Relaxed crystal structures

DyUN2 (R-3m), relaxed in r2SCAN:
{"group": "R-3m", "cell": {"a": 3.436, "c": 17.271}, "sites": [["Dy", "3a", 0, 0, 0], ["U", "3b", 0, 0, 0.5], ["N", "6c", 0, 0, 0.2491]]}

UN (R-3m), relaxed in r2SCAN:
{"group": "R-3m", "cell": {"a": 3.412, "c": 8.805}, "sites": [["U", "3a", 0, 0, 0], ["N", "3b", 0, 0, 0.5]]}

UN (Fm-3m), relaxed in PBEsol:
{"group": "Fm-3m", "cell": {"a": 4.811}, "sites": [["U", "4a", 0, 0, 0], ["N", "4b", 0.5, 0.5, 0.5]]}

DyHfN2 (R-3m), relaxed in r2SCAN:
{"group": "R-3m", "cell": {"a": 3.293, "c": 16.4}, "sites": [["Dy", "3a", 0, 0, 0], ["Hf", "3b", 0, 0, 0.5], ["N", "6c", 0, 0, 0.2418]]}
